Relaxed structures from a DFT study of the gas-phase oxidative addition Ir(acac)(cod) + H2O → IrH(acac)(cod)(OH); acac: acetylacetonate, cod: 1,5-cyclooctadiene

They can include metastable forms and fragments. Learned potentials proposed many of the starting structures.

A free molecule (13 C, 21 H, 1 Ir and 3 O atoms, singlet), relaxed in ωB97X-D3(BJ):
38
pbc="F F F"
Ir -0.774 -0.138 0.27
C 2.708 -2.759 -0.625
H 2.492 -3.536 0.126
H 3.067 -3.24 -1.544
H 3.493 -2.11 -0.21
C 1.448 -1.951 -0.84
O 1.125 -1.201 0.118
C 0.753 -2.094 -2.065
H 1.19 -2.764 -2.805
C -0.426 -1.436 -2.423
C -1.002 -1.649 -3.804
H -0.406 -2.349 -4.404
H -1.058 -0.68 -4.322
H -2.031 -2.029 -3.71
O -1.114 -0.637 -1.701
C -0.795 1.938 -0.308
H -1.18 1.981 -1.332
C 0.538 1.529 -0.146
H 1.092 1.271 -1.054
C 1.384 1.897 1.07
H 1.078 2.89 1.435
H 2.432 2.006 0.752
C 1.307 0.85 2.198
H 2.095 0.1 2.045
H 1.498 1.319 3.18
C -0.012 0.101 2.238
H 0.032 -0.916 2.643
C -1.279 0.704 2.184
H -2.115 0.113 2.567
C -1.472 2.218 2.138
H -0.644 2.698 2.683
H -2.387 2.476 2.691
C -1.57 2.766 0.702
H -1.236 3.819 0.664
H -2.625 2.763 0.388
H -2.261 0.311 0.257
O -1.46 -1.92 0.849
H -1.886 -2.34 0.094
